Relaxed surfaces of TeIn2Se2 (R-3m)

Miller indices refer to the conventional cell with roughly a = 4.1 Å, c = 28.6 Å. A slab's termination, or an adsorbate's site, needn't be the most stable one. Unless it was free, the lattice is the bulk crystal's, which may come from another functional.

A (0001) slab (4 In, 4 Se and 2 Te atoms), relaxed in r2SCAN with the first 4 atoms held:
10
Lattice="4.0673 0 0 -2.0337 3.5224 0 0 0 30.9085" pbc="T T F"
In 0 0 12.581
Se 2.034 1.174 13.872
Se 0 2.348 17.036
In 0 0 18.328
Se 0 0 7.163
In 2.034 1.174 8.452
Te 0 2.348 10.517
Te 2.034 1.174 20.391
In 0 2.348 22.456
Se 0 0 23.745
